Relaxed structures: amorphous Co58B35Si7

A learned potential made each cell by melting and quenching, and DFT then relaxed it at 0 K.

A cell of the glass, with its volume free (B35Co57Si7), relaxed in r2SCAN:
99
Lattice="9.5577 0 0 0 9.5577 0 0 0 9.5577" pbc="T T T"
Co 0.636 2.931 0.052
Co 0.906 0.228 0.264
B 8.752 1.465 0.267
Co 3.468 6.552 0.257
B 8.907 4.559 0.357
B 5.107 1.401 0.457
Co 2.77 4.107 0.531
Co 2.802 1.623 0.614
Co 6.854 4.604 0.623
Co 7.322 7.869 0.742
B 6.448 2.654 0.993
B 5.125 7.694 0.951
B 8.738 9.275 1.067
Co 6.995 0.744 1.313
B 1.972 5.967 1.34
B 8.24 6.041 1.357
Co 0.169 7.491 1.427
Si 4.822 5.264 1.492
B 0.511 1.752 1.659
Co 8.395 2.921 1.727
Co 4.615 2.981 1.678
Si 2.499 8.481 1.702
Co 4.567 0.08 1.85
B 1.785 3.03 1.858
Co 0.582 4.746 1.949
B 6.067 8.342 2.323
Co 6.611 6.367 2.51
Co 0.826 0.152 2.791
Co 4.261 7.132 2.823
Co 2.953 4.419 2.948
Co 2.915 1.766 3.026
Co 8.055 8.697 2.976
Co 6.468 2.439 3.139
Co 1.821 6.71 3.119
B 6.332 0.304 3.172
Si 7.703 4.385 3.342
Co 8.89 6.304 3.406
Co 0.67 2.68 3.518
Si 8.455 1.273 3.551
B 4.44 2.923 3.688
B 0.402 7.993 3.677
Co 5.297 4.762 3.825
Co 2.831 8.995 3.976
Co 4.815 0.948 4.17
Si 0.972 4.826 4.341
B 1.668 1.192 4.443
B 7.006 6.156 4.477
Co 6.082 8.221 4.584
B 4.052 7.631 4.767
B 6.625 1.396 4.9
Co 3.168 5.866 4.942
Co 8.028 2.908 5.123
B 5.257 6.365 5.053
Si 8.359 7.755 5.084
Co 3.016 3.455 5.196
Co 0.727 9.264 5.253
Co 5.508 2.942 5.483
B 6.568 4.694 5.514
Co 0.952 6.889 5.45
B 4.19 9.169 5.486
Co 8.596 5.308 5.726
Co 7.976 0.358 5.871
B 2.584 8.175 5.898
Co 3.21 1.293 5.976
Co 0.96 2.064 6.091
B 9.337 3.595 6.386
Co 5.614 0.569 6.543
Co 4.718 4.972 6.48
B 6.986 2.046 6.626
Co 1.375 4.701 6.614
Co 6.841 6.587 6.601
Co 4.724 7.623 6.745
B 6.835 8.611 6.891
B 4.273 2.965 6.975
B 9.548 0.498 7.077
Co 8.977 7.994 7.168
B 3.77 9.306 7.251
B 0.351 6.237 7.355
Co 2.481 6.815 7.412
Co 7.015 4.145 7.48
Co 1.732 9.297 7.475
Co 8.701 2.277 7.687
Co 2.477 3.01 7.879
B 9.239 4.42 7.968
B 4.241 6.101 8.008
B 1.094 1.524 8.154
B 2.895 4.968 8.161
Co 4.108 1.437 8.267
B 7.252 7.707 8.309
Co 8.036 0.039 8.621
Co 6.441 1.903 8.583
Co 4.721 4.087 8.772
Co 8.355 6.136 8.758
Si 1.081 7.7 8.916
Co 5.67 9.096 8.879
Co 5.844 6.428 8.994
Co 1.123 5.46 9.1
Co 3.371 8.841 9.205
B 7.906 3.111 9.323

A cell of the glass, with its volume free (B35Co59Si7), relaxed in r2SCAN:
101
Lattice="9.6554 0 0 0 9.6554 0 0 0 9.6554" pbc="T T T"
Co 2.1 0.386 0.071
Co 4.652 3.602 0.168
B 4.253 5.551 0.443
Co 1.474 5.817 0.735
Co 5.477 7.102 0.83
Co 7.633 8.113 0.798
Co 8.772 3.677 0.971
B 0.03 7.471 0.996
Si 8.068 1.53 1.13
B 6.622 3.324 1.066
B 2.079 8.227 1.096
Co 0.027 9.508 1.2
Co 5.754 1.487 1.314
B 1.214 1.879 1.3
B 7.131 6.186 1.266
Co 3.959 9.114 1.319
B 3.067 4.535 1.391
B 5.955 9.04 1.625
Co 3.343 2.286 1.872
B 7.474 4.65 2.118
Co 5.524 4.833 2.138
Co 8.871 6.043 2.123
Co 3.458 6.647 2.067
Co 1.298 3.798 2.23
B 8.709 8.134 2.486
Co 2.008 0.322 2.593
B 1.901 5.641 2.729
Co 1.12 7.574 2.722
B 4.919 8.034 2.75
Co 7.349 0.151 2.822
Co 9.574 1.967 3.049
B 5.016 2.716 2.988
Co 7.161 2.841 2.97
B 9.056 4.074 2.962
Co 6.769 7.211 3.06
B 2.016 2.243 3.335
B 3.28 8.478 3.273
Co 4.689 0.545 3.368
Co 3.412 4.364 3.361
B 8.863 7.067 3.904
Co 9.524 9.372 3.865
Si 4.877 6.073 3.951
Co 0.472 5.492 4.057
Co 7.717 4.955 4.243
B 1.789 8.771 4.22
B 5.877 1.92 4.362
Co 2.68 6.764 4.429
B 8.966 3.282 4.574
Co 5.599 3.962 4.592
Co 3.685 2.423 4.718
B 6.158 0.247 4.774
Co 1.363 3.528 4.771
Co 5.037 8.24 4.807
Co 1.568 1.074 4.894
Co 7.813 1.339 5.015
Co 7.683 8.39 5.003
B 7.452 3.284 5.388
Co 0.599 7.522 5.455
B 1.509 5.548 5.684
Co 3.514 4.816 5.771
Co 5.984 6.233 5.942
Si 8.252 6.388 5.913
B 4.046 6.825 5.864
Co 2.835 8.801 5.908
B 3.177 1.154 6.086
Si 9.374 0.175 6.169
B 2.058 2.547 6.297
Co 6.018 2.304 6.482
B 5.243 4.187 6.524
Co 9.384 2.604 6.555
Co 6.531 9.34 6.773
Co 7.321 4.524 7.07
Co 2.529 6.671 7.138
B 1.161 8.442 7.14
B 7.733 1.391 7.154
Co 1.632 4.37 7.251
Co 1.653 0.77 7.375
Co 4.707 7.853 7.402
Co 4.283 0.471 7.487
Co 3.682 2.94 7.51
Co 8.767 8.062 7.456
Si 0.397 6.195 7.575
B 1.353 2.613 7.928
Co 4.638 5.428 8.029
B 2.776 8.693 7.987
B 6.135 1.1 8.134
B 5.652 3.598 8.095
Co 6.733 7.12 8.299
Si 9.315 4.001 8.452
B 0.178 9.533 8.588
B 2.747 5.25 8.747
Co 7.884 0.251 8.849
Co 7.285 2.654 8.786
Co 1.06 7.848 9.021
Co 0.116 1.782 9.167
Co 5.637 9.107 9.232
Co 8.722 6.124 9.339
Si 4.068 1.459 9.436
Co 3.352 7.25 9.357
Co 6.642 4.936 9.487
Co 2.072 3.396 9.587

A cell of the glass, with its volume free (B35Co57Si7), relaxed in r2SCAN:
99
Lattice="9.555 0 0 0 9.555 0 0 0 9.555" pbc="T T T"
Co 2.372 1.434 0.109
B 2.938 3.597 0.055
B 8.448 4.265 0.052
Co 4.587 0.333 0.44
B 6.36 8.842 0.369
Co 3.597 7.366 0.476
Co 0.478 8.782 0.613
Co 5.779 5.988 0.75
B 8.64 2.699 0.975
Co 6.787 3.714 1.017
B 1.633 4.926 0.952
Co 6.963 1.111 1.125
B 7.75 5.627 1.079
B 7.968 8.803 1.065
Co 4.399 2.717 1.351
Co 3.608 5.134 1.563
Co 0.578 1.494 1.757
Co 1.607 6.756 1.842
B 4.586 8.506 1.801
Co 2.089 3.269 1.877
Co 9.296 4.585 2.01
Co 8.791 7.173 2.021
Co 2.634 9.192 1.968
B 2.959 1.534 2.229
B 4.78 6.81 2.213
Co 6.436 8.45 2.518
B 0.839 8.543 2.548
B 6.019 2.416 2.554
Co 4.795 0.81 2.848
Co 8.58 9.548 2.81
Co 8.075 2.521 2.866
Co 5.517 4.34 2.921
Co 7.108 6.06 3.166
B 6.829 0.932 3.267
Si 0.804 2.724 3.603
Co 1.726 4.988 3.559
Co 3.69 2.995 3.714
Co 4.168 8.105 3.69
B 9.218 5.579 3.827
Si 3.909 5.757 3.822
B 2.2 8.284 3.781
Co 1.092 0.44 3.939
B 3.106 0.495 3.863
B 7.888 7.804 3.897
Co 0.355 7.461 4.195
Si 7.454 4.211 4.278
B 6.088 7.438 4.349
Co 6.155 2.322 4.585
B 8.919 9.132 4.744
Co 8.63 1.511 4.919
Co 6.826 9.288 5.022
Co 9.496 3.922 5.18
B 0.835 5.724 5.248
Co 2.512 6.891 5.243
Co 4.498 0.959 5.329
Co 5.742 5.601 5.309
Co 2.112 2.31 5.404
Co 8.253 6.021 5.641
Co 2.607 9.303 5.696
B 4.191 2.881 5.82
Co 3.329 4.629 5.785
B 0.689 0.546 5.941
Co 4.776 7.96 5.899
B 1.111 8.137 6.009
Co 7.115 3.648 6.408
Co 8.778 8.429 6.541
Si 6.762 7.518 6.597
Si 7.427 1.235 6.749
B 5.526 0.054 6.839
B 5.069 4.214 6.811
B 4.445 6.054 6.85
Si 1.306 4.264 6.935
B 2.022 1.274 7.053
Co 0.184 2.146 7.089
Co 0.822 6.532 7.175
Co 5.393 2.197 7.347
Co 2.974 2.951 7.621
Co 3.14 7.504 7.562
Co 8.745 4.598 7.663
B 8.381 6.578 7.697
Co 3.682 0.444 7.763
Co 6.39 5.638 7.771
Co 1.215 9.202 7.822
Co 5.432 8.119 8.358
B 9.357 7.8 8.513
B 6.087 0.617 8.593
Co 7.982 9.455 8.633
Co 7.715 2.498 8.655
Co 2.514 5.402 8.714
B 4.49 6.213 8.665
Co 4.82 4.16 8.922
B 4.122 2.165 8.976
B 1.623 7.401 9.04
Si 0.055 1.26 9.164
Co 0.755 3.461 9.307
B 2.654 8.938 9.294
B 5.812 2.294 9.425
Co 7.554 7.217 9.436
Co 0.122 5.955 9.508

A cell of the glass, with its volume free (B35Co59Si7), relaxed in r2SCAN:
101
Lattice="9.638 0 0 0 9.638 0 0 0 9.638" pbc="T T T"
Co 3.797 9.121 0.138
B 2.194 7.296 0.164
B 7.453 1.476 0.344
Co 6.364 5.322 0.406
B 2.019 1.106 0.487
Co 0.025 1.085 0.567
B 5.76 8.888 0.6
Si 7.91 3.506 0.714
B 1.72 4.264 0.934
Co 9.429 5.162 0.946
Co 0.211 7.728 0.931
Co 7.753 9.121 0.863
B 1.309 2.599 1.149
Co 4.115 4.817 1.314
Co 5.601 1.067 1.399
B 4.428 2.789 1.484
Co 5.406 7.207 1.551
B 3.368 7.487 1.602
Co 1.884 6.154 1.842
Co 1.824 9.115 1.79
Co 7.996 1.656 2.232
B 9.323 9.503 2.235
Co 3.068 1.61 2.28
Co 7.927 6.863 2.276
B 6.284 8.832 2.303
Co 6.115 3.33 2.355
Co 4.19 9.05 2.653
Co 0.752 1.517 2.814
Co 1.139 3.94 2.832
Si 6.128 5.494 2.82
B 9.603 5.827 2.881
Co 8.227 4.232 2.965
B 7.857 8.825 3.071
B 4.82 1.989 3.185
B 2.344 7.759 3.285
Co 3.951 6.51 3.361
Co 3.842 3.851 3.537
Co 0.209 7.958 3.538
Co 6.172 0.579 3.777
B 9.195 2.7 3.83
B 2.131 2.511 3.886
B 7.349 2.462 3.854
Co 6.191 7.625 3.992
Co 2.149 0.043 4.15
Co 1.494 5.985 4.186
Co 8.684 0.57 4.332
B 0.037 4.447 4.447
Co 8.262 6.05 4.658
Co 5.708 2.797 4.934
Co 5.608 5.247 4.949
Si 4.347 9.119 4.857
B 3.481 5.49 4.968
Co 3.547 1.918 5.066
B 7.078 1.431 5.291
Co 0.823 1.939 5.35
Co 2.207 4.015 5.422
B 4.734 6.948 5.372
Co 2.815 7.597 5.382
Si 8.047 8.263 5.415
Co 8.119 3.159 5.637
B 4.249 3.907 5.756
Co 0.426 7.249 6
Si 0.594 9.401 6.021
B 7.529 5.012 6.228
B 1.942 5.932 6.175
Co 5.536 0.607 6.289
Co 0.08 4.799 6.411
Co 6.582 6.786 6.487
Co 2.807 0.253 6.663
Co 8.029 0.619 6.725
B 6.538 2.235 6.946
B 8.557 6.383 6.878
B 9.525 2.856 7.02
Co 3.856 5.576 6.969
Co 5.923 4.191 7.136
Co 4.61 8.104 7.113
Si 2.171 2.625 7.171
B 6.713 8.756 7.159
Co 4.394 2.304 7.457
B 1.802 4.747 7.456
Co 2.396 7.458 7.725
Co 0.557 1.182 7.831
Co 8.673 8.253 7.94
B 4.316 0.303 7.956
B 5.638 5.953 8.131
Co 8.019 2.459 8.31
Co 8.035 4.894 8.288
Co 0.451 6.301 8.424
Co 6.232 0.581 8.633
B 2.845 1.06 8.569
B 8.436 0.491 8.756
Co 0.662 3.657 8.763
B 4.526 4.667 8.82
Co 6.335 7.704 8.818
Co 1.385 9.021 8.944
Co 2.52 5.289 9.155
Co 4.192 6.774 9.256
B 4.438 1.467 9.399
Co 5.686 3.064 9.452
Co 3.018 2.906 9.614
Si 8.098 6.777 9.622
